Relaxed point defects in Bi4Ba3Sr9Br12 (C2)

Each is one defect in a periodic cell, named by the atoms that it adds and removes. Nearby atoms may have rearranged, and its site needn't be the most stable one. Unless it was free, the lattice is the bulk crystal's, which may come from another functional.

One interstitial H atom (Ba6Bi8Br24HSr18, charge +1), relaxed in r2SCAN:
57
Lattice="13.0621 0 -0.0013 -0.1165 -9.4392 9.3197 0.1165 -9.4392 -9.3197" pbc="T T T"
Sr 3.411 -9.476 -9.274
Bi 9.92 -7.095 -6.999
Br 0.173 -9.341 -4.751
Br 0.067 -4.933 -4.711
Sr 9.916 -4.796 -4.679
Ba 9.875 -9.461 -4.588
Br 6.569 -9.18 -4.611
Br 6.737 -4.912 -4.637
Sr 0.209 -7.22 -2.535
Ba 6.55 -11.807 -2.417
Sr 6.566 -16.51 -2.295
Br 3.221 -11.927 -2.278
Sr 6.619 -7.062 -2.298
Br 9.681 -2.416 -2.289
Br 9.821 -16.496 -2.18
Br 3.333 -7.06 -2.193
Bi 9.996 -6.971 -2.171
Br 9.915 -11.731 -2.065
Br 3.284 -2.401 -2.116
Bi 12.784 -4.933 -0.203
Sr 9.749 -18.837 -0.036
Br 6.531 -18.735 0.018
Br 0.01 -14.353 -0.017
Sr 3.254 -14.185 -0.017
Bi 6.548 -14.172 0.012
Sr 9.839 -14.161 0.033
Sr 3.274 -9.463 -0.035
Bi 6.571 -9.397 0.008
Br 0.046 -9.25 -0.048
Br 6.412 -4.863 0.005
Sr 3.236 -4.761 0.01
Sr 9.485 -4.557 0.011
Bi 13.046 -0.054 -0.02
Sr 9.854 -9.404 0.092
H 1.001 -3.557 0.175
Br 3.201 -11.783 2.107
Br 3.252 -16.543 2.188
Br 9.764 -6.952 2.187
Br 9.671 -2.296 2.157
Sr 0.021 -16.546 2.259
Sr 6.506 -16.504 2.317
Br 9.895 -11.909 2.307
Bi 3.194 -7.088 2.282
Br 3.259 -2.546 2.284
Ba 6.558 -11.804 2.441
Sr 13.001 -7.167 2.361
Sr 6.502 -7.088 2.352
Ba 13.006 -2.429 2.393
Br -0.007 -4.952 4.617
Ba 3.227 -9.536 4.665
Br 12.907 -9.268 4.652
Br 6.55 -9.22 4.669
Br 6.38 -4.912 4.668
Sr 3.198 -4.834 4.691
Ba 12.891 -11.788 6.822
Bi 3.157 -7.131 7.039
Sr 12.941 -7.098 7.007

One interstitial H atom (Ba6Bi8Br24HSr18, atomic moments summing to 0.6 μB), loosely relaxed in r2SCAN:
57
Lattice="13.0621 0 -0.0013 -0.1165 -9.4392 9.3197 0.1165 -9.4392 -9.3197" pbc="T T T"
Ba 9.884 -9.514 -4.652
Br 0.164 -9.334 -4.745
Br 13.112 -4.946 -4.652
Br 6.542 -9.204 -4.644
Br 6.717 -4.903 -4.648
Sr 9.918 -4.799 -4.649
Ba 6.531 -11.8 -2.426
Sr 0.102 -7.235 -2.442
Bi 3.265 -16.572 -2.274
Sr 6.55 -16.511 -2.298
Br 3.209 -11.931 -2.266
Sr 6.546 -7.069 -2.309
Bi 9.873 -7.066 -2.255
Br 9.771 -2.463 -2.274
Ba 0.113 -2.431 -2.303
Br 9.795 -16.483 -2.192
Br 3.277 -7.056 -2.183
Br 3.49 -2.369 -2.204
Br 9.889 -11.752 -2.074
Bi 12.792 -5.025 -0.096
Bi 13.023 -18.81 -0.014
Br 6.528 -18.725 0.014
Br 0.008 -14.327 -0.009
Sr 3.247 -14.19 -0.018
Bi 6.54 -14.166 0.009
Sr 9.835 -14.166 0.035
Br 0.011 -9.356 -0.019
Sr 3.243 -9.446 -0.036
Bi 6.53 -9.409 0.004
Br 6.415 -4.875 -0.003
Sr 3.127 -4.654 0.029
Sr 9.558 -4.668 -0.006
H 1.321 -3.08 0.037
Sr 3.269 -0.08 0.032
Sr 9.817 -9.409 0.073
Br 3.19 -11.789 2.105
Br 9.717 -2.322 2.102
Br 3.263 -16.548 2.178
Br 9.698 -7.036 2.222
Sr 0.018 -16.524 2.304
Sr 6.509 -16.504 2.315
Bi 9.796 -16.526 2.315
Br 9.872 -11.909 2.297
Bi 3.176 -7.07 2.27
Sr 6.467 -7.075 2.324
Ba 0.075 -2.456 2.253
Ba 6.542 -11.795 2.445
Sr 12.972 -7.19 2.368
Br 3.394 -2.516 2.411
Ba 3.186 -9.514 4.644
Br -0.026 -4.938 4.621
Br 12.894 -9.306 4.694
Br 6.527 -9.21 4.661
Br 6.37 -4.916 4.673
Sr 3.175 -4.841 4.689
Sr 12.927 -7.087 6.985
Sr 9.645 -9.413 9.268

One interstitial H atom (Ba12Bi16Br48HSr36, charge -1), relaxed in r2SCAN:
113
Lattice="-12.9456 9.4392 -9.3184 12.9456 9.4392 9.3184 0.233 0 -18.6394" pbc="T T T"
Br -6.328 9.642 -23.336
Br -12.459 9.596 -23.055
Ba -6.305 7.067 -21.091
Bi -3.022 11.739 -20.967
Sr -6.306 11.78 -20.979
Br -3.088 16.332 -20.997
Br -2.941 7.097 -20.775
Sr -9.597 9.444 -18.703
Bi -6.306 9.447 -18.655
Br -6.316 13.969 -18.68
Sr -3.069 14.129 -18.724
Br 0.218 4.449 -18.588
Sr -2.997 4.733 -18.615
Sr -3.013 9.432 -18.61
Br -3.049 11.79 -16.475
Br -3.377 16.281 -16.508
Br -2.977 7.029 -16.362
Bi -9.575 11.778 -16.358
Sr 0.189 11.833 -16.356
Sr 0.056 2.017 -16.265
Bi -3.181 2.524 -16.291
Sr -6.291 11.797 -16.342
Ba -6.3 7.071 -16.219
Ba 0.08 16.62 -16.22
Br 0.094 4.491 -14.004
Ba -9.629 9.365 -13.977
Ba 3.446 9.37 -13.994
Br -6.27 9.659 -13.986
Br 0.096 9.657 -14.009
Br -6.423 13.972 -13.999
Br 0.242 13.98 -14.004
Br 6.633 13.951 -13.982
Sr 3.425 14.065 -14.009
Sr -3.095 4.665 -13.93
Ba 0.135 7.058 -11.788
Sr 0.131 11.802 -11.668
Sr 0.156 2.391 -11.627
Br -3.202 6.981 -11.601
Bi -9.648 11.79 -11.63
Sr -6.379 11.821 -11.649
Bi 3.419 11.783 -11.626
Sr 6.729 11.775 -11.593
Br 3.315 16.396 -11.625
Br 3.414 2.399 -11.507
Br -9.545 7.057 -11.464
Br -3.127 11.817 -11.536
Br 3.489 7.095 -11.438
Br 9.944 11.769 -11.415
Br -3.05 16.535 -11.441
Bi -12.818 9.402 -9.508
Sr -3.173 4.686 -9.369
Sr -3.159 9.446 -9.392
Bi 0.132 9.448 -9.36
Br -6.382 9.589 -9.356
Sr 3.35 14.158 -9.369
Br 0.116 0.161 -9.307
Bi 0.123 4.729 -9.32
Sr 3.417 4.71 -9.298
Sr -9.607 9.413 -9.305
Sr 3.432 9.446 -9.29
Br 6.655 9.601 -9.263
Br 0.105 13.989 -9.346
Sr -3.137 14.151 -9.316
Bi 6.63 14.163 -9.339
Sr 10.062 9.404 -8.996
Br -3.241 7.092 -7.249
Br 3.276 16.543 -7.231
Br -3.163 2.375 -7.138
Br -9.698 11.747 -7.141
Bi -3.183 11.775 -7.058
Br 3.328 11.825 -7.143
Sr 0.088 2.38 -7.027
Br 3.446 6.962 -7.037
Sr -6.472 11.802 -7.037
Sr 0.098 11.784 -7.041
Sr 6.557 11.839 -6.991
Br -3.089 16.382 -7.045
Ba 0.123 7.094 -6.903
H 11.509 9.257 -6.85
Ba 9.998 9.341 -4.779
Br -0.024 0.221 -4.73
Br 0.139 4.551 -4.682
Sr 3.333 4.613 -4.667
Ba -3.217 9.346 -4.697
Br 0.134 9.658 -4.672
Br 6.541 9.654 -4.68
Br -0.017 13.925 -4.706
Br -6.408 13.955 -4.68
Sr -3.217 14.035 -4.671
Br 6.618 14.009 -4.621
Ba 6.543 7.09 -2.462
Ba -0.009 16.474 -2.508
Sr -0.009 2.359 -2.345
Br 3.205 6.946 -2.287
Sr 0.031 11.812 -2.309
Sr 6.549 11.784 -2.338
Bi 9.825 11.763 -2.315
Br 3.278 11.804 -2.201
Sr 3.24 9.436 -0.06
Sr 3.197 4.667 -0.001
Bi 6.514 4.713 -0.015
Bi 6.532 9.449 -0.007
Sr 9.83 9.441 0.013
Br -0.001 9.59 -0.016
Br 6.532 13.983 -0.004
Bi -0.017 14.163 -0.017
Sr 3.267 14.162 0.023
Br 3.171 7.1 2.096
Bi 3.244 11.775 2.273
Sr 6.528 11.793 2.308
Br 3.275 16.392 2.287
Ba 6.531 7.074 2.422
Br 6.555 9.652 4.656
